Relaxed structures from a DFT study of these cases:
- bis(tert-butylimido)bis(dimethylamido)molybdenum adsorbed on a full inhibitor layer of acetic acid (bound by AcOH → C2H3O2* + ½ H2; 7.4 per nm²) on bare W(110)
- the reaction Mo(NtBu)2(NMe2)2 → Mo(NtBu)2(NMe2)* + NMe2* (Mo(NtBu)2(NMe2)2 = bis(tert-butylimido)bis(dimethylamido)molybdenum) at a full inhibitor layer of acetic acid (bound by AcOH → C2H3O2* + ½ H2; 7.4 per nm²) on bare W(110)
- the reaction [C2H3O2]* + Mo(NtBu)2(NMe2)2 → NMe2* + [C2H3O2]Mo(NtBu)2(NMe2)* (Mo(NtBu)2(NMe2)2 = bis(tert-butylimido)bis(dimethylamido)molybdenum) at a full inhibitor layer of acetic acid (bound by AcOH → C2H3O2* + ½ H2; 7.4 per nm²) on bare W(110)
- the reaction Mo(NtBu)2(NMe2)2 → Mo(NtBu)(NMe2)2* + NtBu* (Mo(NtBu)2(NMe2)2 = bis(tert-butylimido)bis(dimethylamido)molybdenum) at a full inhibitor layer of acetic acid (bound by AcOH → C2H3O2* + ½ H2; 7.4 per nm²) on bare W(110)
- bis(tert-butylimido)bis(dimethylamido)molybdenum adsorbed on a full inhibitor layer of acetic acid (bound by AcOH → C2H3O2* + ½ H2; 7.4 per nm²), less one molecule per cell, on bare W(110)
- the reaction Mo(NtBu)2(NMe2)2 → Mo(NtBu)2(NMe2)* + NMe2* (Mo(NtBu)2(NMe2)2 = bis(tert-butylimido)bis(dimethylamido)molybdenum) at a full inhibitor layer of acetic acid (bound by AcOH → C2H3O2* + ½ H2; 7.4 per nm²), less one molecule per cell, on bare W(110)
- the reaction [C2H3O2]* + Mo(NtBu)2(NMe2)2 → NMe2* + [C2H3O2]Mo(NtBu)2(NMe2)* (Mo(NtBu)2(NMe2)2 = bis(tert-butylimido)bis(dimethylamido)molybdenum) at a full inhibitor layer of acetic acid (bound by AcOH → C2H3O2* + ½ H2; 7.4 per nm²), less one molecule per cell, on bare W(110)
- the reaction Mo(NtBu)2(NMe2)2 → Mo(NtBu)(NMe2)2* + NtBu* (Mo(NtBu)2(NMe2)2 = bis(tert-butylimido)bis(dimethylamido)molybdenum) at a full inhibitor layer of acetic acid (bound by AcOH → C2H3O2* + ½ H2; 7.4 per nm²), less one molecule per cell, on bare W(110)

They can include metastable forms and reference structures, such as a clean host or a free molecule. Learned potentials proposed many of the starting structures, and made any amorphous part.

A slab (C34H63MoN4O22W84), relaxed in r2SCAN+rVV10 with the first 42 atoms held:
208
Lattice="12.9382 0 0 -5.9863 11.47 0 0 0 32.5" pbc="T T F"
W 3.862 0.273 6
W 11.586 0.819 6
W 6.373 1.365 6
W 1.159 1.912 6
W 8.883 2.458 6
W 3.669 3.004 6
W -1.545 3.55 6
W 6.179 4.096 6
W 0.965 4.643 6
W 8.69 5.189 6
W 3.476 5.735 6
W -1.738 6.281 6
W 5.986 6.827 6
W 0.772 7.374 6
W 8.497 7.92 6
W 3.283 8.466 6
W -1.931 9.012 6
W 5.793 9.558 6
W 0.579 10.104 6
W -4.635 10.651 6
W 3.09 11.197 6
W 0 0 8.235
W 7.724 0.546 8.235
W 2.51 1.092 8.235
W 10.235 1.639 8.235
W 5.021 2.185 8.235
W -0.193 2.731 8.235
W 7.531 3.277 8.235
W 2.317 3.823 8.235
W 10.042 4.37 8.235
W 4.828 4.916 8.235
W -0.386 5.462 8.235
W 7.338 6.008 8.235
W 2.124 6.554 8.235
W -3.09 7.101 8.235
W 4.635 7.647 8.235
W -0.579 8.193 8.235
W 7.145 8.739 8.235
W 1.931 9.285 8.235
W -3.283 9.832 8.235
W 4.441 10.378 8.235
W -0.772 10.924 8.235
W -1.927 9.011 10.447
W 3.857 0.275 10.465
W 11.586 0.814 10.458
W 6.37 1.365 10.481
W 1.159 1.917 10.459
W 8.881 2.455 10.459
W 3.673 3.014 10.471
W -1.554 3.552 10.45
W 6.171 4.092 10.479
W 0.974 4.64 10.464
W 8.68 5.191 10.458
W 3.483 5.731 10.472
W -1.729 6.285 10.454
W 5.976 6.823 10.474
W 0.777 7.37 10.477
W 8.501 7.919 10.453
W 3.282 8.464 10.468
W 5.795 9.564 10.471
W 0.578 10.106 10.461
W -4.628 10.653 10.458
W 3.088 11.195 10.455
W -0.215 2.735 12.632
W 10.037 4.369 12.639
W 7.156 8.764 12.644
W 12.923 0.025 12.66
W 7.727 0.524 12.681
W 2.529 1.078 12.669
W 10.194 1.66 12.664
W 5.022 2.182 12.693
W 7.511 3.27 12.672
W 2.294 3.83 12.692
W -0.398 5.473 12.652
W 7.359 5.982 12.659
W 2.142 6.545 12.683
W -3.095 7.118 12.653
W 4.667 7.655 12.673
W -0.581 8.185 12.678
W 1.97 9.26 12.662
W -3.288 9.824 12.671
W 4.44 10.407 12.676
W -0.754 10.89 12.654
W 4.81 4.93 12.789
O 12.708 0.016 14.733
O 2.521 0.807 14.744
O 10.148 1.947 14.742
O -0.123 2.844 14.704
O 7.33 3.122 14.74
O 1.955 3.621 14.736
O 9.98 4.166 14.712
O -0.425 5.68 14.717
O 7.645 6.071 14.707
O -3.267 6.979 14.71
O 6.979 8.698 14.703
O 2.055 9.025 14.735
O -3.273 10.054 14.727
O -0.548 10.896 14.719
O 7.505 0.259 14.764
O 5.28 2.253 14.775
O 4.828 5.001 14.765
O 2.25 6.809 14.773
O -0.618 7.901 14.756
O 4.917 7.864 14.759
O 4.645 10.677 14.751
C 10.007 3.06 15.326
C 0.914 3.215 15.326
C 8.654 6.522 15.316
C -0.575 6.776 15.332
C 2.265 7.939 15.349
C 5.944 8.328 15.338
C -3.353 11.16 15.333
C 0.522 11.189 15.33
C 5.639 11.208 15.33
C 6.327 2.662 15.363
C 4.834 5.092 16.064
H 2.762 5.036 16.432
H 3.529 3.472 16.474
O 5.745 5.593 16.711
C 11.525 0.111 16.775
H 11.647 1.189 16.837
C 0.882 3.131 16.822
C 9.846 3.104 16.813
C 3.651 4.511 16.772
C 8.675 6.549 16.81
C -0.684 6.694 16.819
C 2.555 8.003 16.817
C 5.959 8.474 16.822
C 0.578 10.832 16.782
C -3.325 11.151 16.825
C 6.415 2.581 16.854
H 0.379 9.763 16.861
H 7.237 1.918 17.123
H 9.015 3.764 17.054
H -1.46 5.973 17.073
H 3.284 7.241 17.085
H 8.879 7.57 17.137
H 2.934 8.992 17.065
H 6.867 8.984 17.134
H 3.241 0.528 17.189
H 9.661 2.113 17.218
H 1.636 2.416 17.158
H -0.097 2.801 17.153
H 9.495 5.926 17.165
H 7.732 6.189 17.208
H 0.253 6.307 17.226
H 5.083 9.025 17.154
H -2.905 10.216 17.191
H 1.551 11.063 17.209
H -4.346 11.259 17.2
H 4.571 11.298 17.183
H 5.487 2.206 17.277
H 10.749 3.521 17.269
H 6.628 3.57 17.26
H 1.118 4.089 17.283
H 5.915 7.482 17.263
H -0.918 7.662 17.259
H -0.208 11.355 17.329
H 1.65 7.832 17.402
H 6.339 11.124 17.356
H 3.774 4.604 17.853
H 3.698 2.194 18.78
H 4.674 6.775 19.029
H -0.544 4.918 19.146
H 4.389 0.644 19.317
H 1.37 1.267 19.315
H 5.57 4.484 19.447
H 0.469 7.069 19.423
C 4.079 1.641 19.641
H 6.132 7.504 19.709
H -3.909 11.222 19.906
H 4.951 2.172 20.023
C 5.134 7.131 19.951
H 7.05 5.163 20.137
C 1.788 0.767 20.191
H -0.046 3.561 20.178
C -0.233 4.634 20.162
C 6.033 4.833 20.371
C 0.793 6.795 20.437
H 4.539 7.954 20.353
N 0.956 5.361 20.555
H 1.734 7.304 20.644
C 2.999 1.547 20.72
H -1.08 4.848 20.831
H 1.013 0.708 20.957
C 5.223 5.987 20.966
N 2.556 2.862 21.088
H 6.087 4.006 21.081
H 0.031 7.177 21.133
N 3.885 5.56 21.282
Mo 2.464 4.558 21.541
H -2.089 11.31 21.715
C 3.565 0.85 21.964
H 6.902 6.813 22.062
C 5.881 6.479 22.26
H 4.413 1.414 22.356
H 2.804 0.784 22.743
H 5.318 7.315 22.68
H 5.913 5.676 22.999
H 1.09 2.773 23.475
N 2.133 4.591 23.478
H 3.151 6.384 23.845
C 1.414 3.542 24.173
C 2.593 5.622 24.384
H 0.526 3.943 24.681
H 2.049 3.074 24.94
H 1.747 6.104 24.893
H 3.243 5.197 25.163

A slab (C32H60MoN4O20W84), relaxed in r2SCAN+rVV10 with the first 42 atoms held:
201
Lattice="12.9382 0 0 -5.9863 11.47 0 0 0 32.5" pbc="T T F"
W 3.862 0.273 6
W 11.586 0.819 6
W 6.373 1.365 6
W 1.159 1.912 6
W 8.883 2.458 6
W 3.669 3.004 6
W -1.545 3.55 6
W 6.179 4.096 6
W 0.965 4.643 6
W 8.69 5.189 6
W 3.476 5.735 6
W -1.738 6.281 6
W 5.986 6.827 6
W 0.772 7.374 6
W 8.497 7.92 6
W 3.283 8.466 6
W -1.931 9.012 6
W 5.793 9.558 6
W 0.579 10.104 6
W -4.635 10.651 6
W 3.09 11.197 6
W 0 0 8.235
W 7.724 0.546 8.235
W 2.51 1.092 8.235
W 10.235 1.639 8.235
W 5.021 2.185 8.235
W -0.193 2.731 8.235
W 7.531 3.277 8.235
W 2.317 3.823 8.235
W 10.042 4.37 8.235
W 4.828 4.916 8.235
W -0.386 5.462 8.235
W 7.338 6.008 8.235
W 2.124 6.554 8.235
W -3.09 7.101 8.235
W 4.635 7.647 8.235
W -0.579 8.193 8.235
W 7.145 8.739 8.235
W 1.931 9.285 8.235
W -3.283 9.832 8.235
W 4.441 10.378 8.235
W -0.772 10.924 8.235
W 3.859 0.274 10.468
W 11.591 0.815 10.47
W 6.375 1.364 10.484
W 1.156 1.919 10.472
W 8.888 2.456 10.466
W 3.67 3.005 10.458
W -1.552 3.549 10.466
W 6.178 4.088 10.466
W 0.965 4.64 10.468
W 8.684 5.19 10.46
W 3.477 5.735 10.467
W -1.735 6.283 10.463
W 5.973 6.812 10.45
W 0.77 7.369 10.48
W 8.497 7.922 10.457
W 3.279 8.466 10.464
W -1.928 9.013 10.453
W 5.798 9.561 10.463
W 0.577 10.108 10.467
W -4.62 10.671 10.454
W 3.093 11.193 10.458
W 7.153 8.749 12.535
W 12.929 -0.001 12.679
W 7.736 0.534 12.686
W 2.529 1.08 12.676
W 10.217 1.647 12.676
W 5.012 2.198 12.685
W -0.18 2.725 12.678
W 7.511 3.293 12.669
W 2.316 3.837 12.688
W 10.036 4.364 12.664
W 4.81 4.935 12.679
W -0.413 5.466 12.669
W 7.345 6.012 12.655
W 2.116 6.55 12.673
W -3.11 7.115 12.657
W 4.676 7.654 12.663
W -0.594 8.187 12.683
W 1.957 9.268 12.666
W -3.293 9.83 12.682
W 4.449 10.369 12.685
W -0.756 10.9 12.666
O 7.3 3.228 14.739
O 2.11 3.694 14.749
O 9.989 4.126 14.745
O 4.884 5.227 14.749
O -0.472 5.674 14.742
O -3.301 7.013 14.738
O 1.968 9.03 14.739
O -0.549 10.963 14.734
O 7.502 0.337 14.773
O 2.51 0.821 14.751
O 10.237 1.908 14.752
O 5.235 2.384 14.768
O 0.05 2.836 14.764
O 7.53 6.295 14.757
O 2.139 6.806 14.768
O 4.793 7.459 14.767
O -0.666 7.896 14.77
O -3.298 10.066 14.761
O 4.627 10.504 14.756
O 6.728 11.255 14.775
C 6.252 2.862 15.349
C 10.099 3.018 15.344
C 8.568 6.722 15.342
C -0.655 6.77 15.348
C 0.504 11.307 15.347
C 1.099 3.231 15.353
C 4.879 6.339 15.354
C 2.093 7.932 15.35
C 5.663 10.896 15.362
C -3.364 11.182 15.352
C 6.253 3.002 16.837
C 10.092 3.029 16.839
C 1.167 3.161 16.846
C 4.998 6.307 16.845
C -0.879 6.692 16.828
C 8.499 6.961 16.82
C 2.2 7.993 16.842
C 0.518 11.098 16.829
C -3.295 11.204 16.845
C 5.646 10.884 16.86
H -1.696 5.992 17.013
H 7.635 7.591 17.037
H 0.079 10.124 17.044
H 2.16 2.826 17.145
H 6.584 4.006 17.097
H 5.988 5.934 17.105
H 3.023 8.662 17.103
H 3.488 0.416 17.151
H 9.882 2.035 17.23
H 0.409 2.489 17.245
H 5.263 2.819 17.249
H 11.078 3.352 17.187
H 9.355 3.746 17.202
H -3.536 7.452 17.17
H -1.123 7.671 17.237
H 6.045 9.928 17.214
H -3.1 10.206 17.231
H 4.624 10.986 17.221
H 1.532 11.161 17.221
H 1.756 0.12 17.257
H 12.26 0.21 17.257
H 5.877 0.376 17.317
H 6.973 2.303 17.267
H 1.009 4.162 17.26
H 4.266 5.611 17.258
H 8.362 6.015 17.35
H 0.011 6.297 17.321
H 2.367 7.006 17.266
H 4.868 7.296 17.274
H 1.29 8.42 17.259
H -5.021 9.957 18.899
H 3.424 3.783 18.951
H 4.248 1.368 19.145
H 11.331 1.636 19.15
H -0.618 3.777 19.219
H 5.016 4.357 19.485
H 8.043 8.298 19.522
H -2.56 10.367 19.549
H 5.836 1.96 19.677
C 4.03 4.032 19.825
C 7.816 9.334 19.788
C 4.84 1.663 20.014
H 6.78 9.386 20.129
C 11.642 1.45 20.187
C -0.233 3.609 20.234
H -2.473 8.699 20.151
H 11.809 0.381 20.312
H 0.728 4.113 20.328
H 3.551 4.862 20.35
C -2.721 9.73 20.418
N -0.09 2.191 20.497
H 4.933 0.798 20.672
C 4.15 2.814 20.749
H 10.805 1.75 20.836
H -0.94 4.079 20.934
C -4.175 9.828 20.889
N 2.827 2.428 21.155
H -2.047 10.055 21.212
N -4.517 11.19 21.194
Mo 1.413 1.445 21.523
H 5.962 3.495 21.734
C 4.95 3.187 22.004
H -4.104 7.944 21.964
C -4.367 8.987 22.157
H 4.466 4.009 22.533
H 7.531 9.026 22.487
H 5.012 2.331 22.678
H -3.734 9.365 22.961
N 1.115 1.63 23.457
H 2.077 3.484 23.616
H -5.855 11.262 23.665
C 1.554 2.766 24.242
C 0.448 0.637 24.273
H 0.699 3.273 24.712
H -0.437 1.061 24.766
H 2.23 2.446 25.049
H 1.117 0.266 25.063

A slab (C32H60MoN4O20W84), relaxed in r2SCAN+rVV10 with the first 42 atoms held:
201
Lattice="12.9382 0 0 -5.9863 11.47 0 0 0 32.5" pbc="T T F"
W 3.862 0.273 6
W 11.586 0.819 6
W 6.373 1.365 6
W 1.159 1.912 6
W 8.883 2.458 6
W 3.669 3.004 6
W -1.545 3.55 6
W 6.179 4.096 6
W 0.965 4.643 6
W 8.69 5.189 6
W 3.476 5.735 6
W -1.738 6.281 6
W 5.986 6.827 6
W 0.772 7.374 6
W 8.497 7.92 6
W 3.283 8.466 6
W -1.931 9.012 6
W 5.793 9.558 6
W 0.579 10.104 6
W -4.635 10.651 6
W 3.09 11.197 6
W 0 0 8.235
W 7.724 0.546 8.235
W 2.51 1.092 8.235
W 10.235 1.639 8.235
W 5.021 2.185 8.235
W -0.193 2.731 8.235
W 7.531 3.277 8.235
W 2.317 3.823 8.235
W 10.042 4.37 8.235
W 4.828 4.916 8.235
W -0.386 5.462 8.235
W 7.338 6.008 8.235
W 2.124 6.554 8.235
W -3.09 7.101 8.235
W 4.635 7.647 8.235
W -0.579 8.193 8.235
W 7.145 8.739 8.235
W 1.931 9.285 8.235
W -3.283 9.832 8.235
W 4.441 10.378 8.235
W -0.772 10.924 8.235
W 3.859 0.273 10.469
W 11.591 0.816 10.47
W 6.375 1.364 10.484
W 1.156 1.919 10.473
W 8.888 2.456 10.466
W 3.671 3.005 10.459
W -1.552 3.548 10.467
W 6.179 4.088 10.466
W 0.967 4.639 10.468
W 8.683 5.19 10.461
W 3.477 5.735 10.468
W -1.736 6.284 10.464
W 5.973 6.812 10.45
W 0.771 7.369 10.48
W 8.495 7.922 10.457
W 3.278 8.465 10.464
W -1.928 9.014 10.454
W 5.798 9.562 10.463
W 0.578 10.109 10.467
W -4.62 10.671 10.454
W 3.093 11.193 10.458
W 7.153 8.749 12.534
W 12.929 -0.001 12.678
W 7.735 0.534 12.686
W 2.53 1.079 12.678
W 10.218 1.647 12.675
W 5.012 2.198 12.686
W -0.18 2.724 12.68
W 7.511 3.293 12.668
W 2.317 3.837 12.688
W 10.036 4.362 12.667
W 4.811 4.936 12.68
W -0.414 5.466 12.668
W 7.344 6.013 12.656
W 2.116 6.55 12.674
W -3.11 7.114 12.656
W 4.676 7.654 12.663
W -0.592 8.19 12.684
W 1.957 9.268 12.667
W -3.293 9.829 12.682
W 4.448 10.368 12.684
W -0.756 10.901 12.666
O 7.303 3.226 14.739
O 2.112 3.694 14.748
O 9.987 4.123 14.748
O -0.472 5.675 14.74
O -3.3 7.012 14.738
O 1.969 9.03 14.739
O -0.548 10.963 14.734
O 7.502 0.337 14.773
O 2.503 0.816 14.755
O 10.236 1.905 14.751
O 5.236 2.386 14.769
O 0.052 2.837 14.767
O 4.885 5.229 14.751
O 7.53 6.295 14.758
O 2.138 6.806 14.77
O 4.79 7.461 14.766
O -0.666 7.897 14.769
O -3.303 10.06 14.758
O 4.624 10.509 14.754
O 6.725 11.26 14.774
C 6.254 2.864 15.349
C 10.095 3.013 15.345
C 8.569 6.723 15.342
C -0.656 6.771 15.347
C 0.505 11.306 15.347
C 1.101 3.235 15.353
C 4.879 6.341 15.354
C 2.093 7.932 15.351
C 5.658 10.903 15.361
C -3.382 11.174 15.353
C 6.253 3.01 16.837
C 10.085 3.014 16.84
C 1.172 3.177 16.847
C 4.998 6.313 16.846
C -0.88 6.694 16.826
C 8.499 6.963 16.821
C 2.2 7.995 16.843
C 0.519 11.097 16.829
C -3.333 11.186 16.847
C 5.642 10.899 16.858
H -1.686 5.982 17.014
H 7.641 7.603 17.035
H 0.067 10.129 17.046
H 2.161 2.829 17.145
H 6.597 4.011 17.093
H 5.985 5.937 17.107
H 3.022 8.663 17.104
H 1.788 0.245 17.25
H 3.548 0.261 17.159
H 12.195 0.274 17.249
H 9.786 2.037 17.217
H 5.26 2.84 17.245
H 11.097 3.234 17.19
H 9.417 3.79 17.214
H -3.531 7.443 17.174
H -1.138 7.67 17.233
H 6.119 9.981 17.216
H -3.294 10.171 17.234
H 4.616 10.924 17.222
H 1.535 11.146 17.219
H 5.891 0.385 17.319
H 6.964 2.304 17.273
H 0.405 2.52 17.255
H 1.032 4.183 17.25
H 4.262 5.623 17.261
H 0.015 6.314 17.321
H 2.366 7.009 17.269
H 4.873 7.306 17.27
H 1.289 8.423 17.259
H 8.349 6.02 17.353
H 3.449 3.813 18.936
H -5.112 10.026 18.88
H 4.165 1.369 19.059
H 11.223 1.748 19.214
H -0.609 3.864 19.166
H 5.047 4.318 19.516
H 7.854 8.372 19.52
H 5.771 1.876 19.622
H -2.703 10.383 19.62
C 4.045 4.012 19.829
C 7.654 9.418 19.768
C 4.761 1.608 19.942
H 6.605 9.514 20.055
C -0.241 3.724 20.193
H -2.668 8.717 20.232
C 11.521 1.628 20.265
H 0.743 4.186 20.272
H 3.583 4.837 20.375
H 11.62 0.564 20.476
N -0.169 2.316 20.523
C -2.904 9.753 20.488
H 4.815 0.718 20.569
C 4.114 2.76 20.713
H 10.704 2.029 20.884
H -0.932 4.261 20.861
C -4.37 9.882 20.909
N 2.777 2.41 21.106
N -4.692 11.248 21.221
H -2.25 10.069 21.302
Mo 1.324 1.51 21.523
H 5.954 3.33 21.717
C 4.928 3.06 21.979
H 8.533 7.982 21.96
C -4.631 9.033 22.16
H 4.481 3.888 22.532
H 7.261 9.112 22.46
H 4.95 2.183 22.628
H -4.006 9.374 22.987
N 1.096 1.728 23.465
H 2.069 3.583 23.542
H -5.881 11.373 23.757
C 1.6 2.863 24.21
C 0.468 0.752 24.332
H 0.788 3.37 24.75
H -0.382 1.195 24.871
H 2.343 2.545 24.957
H 1.178 0.385 25.088
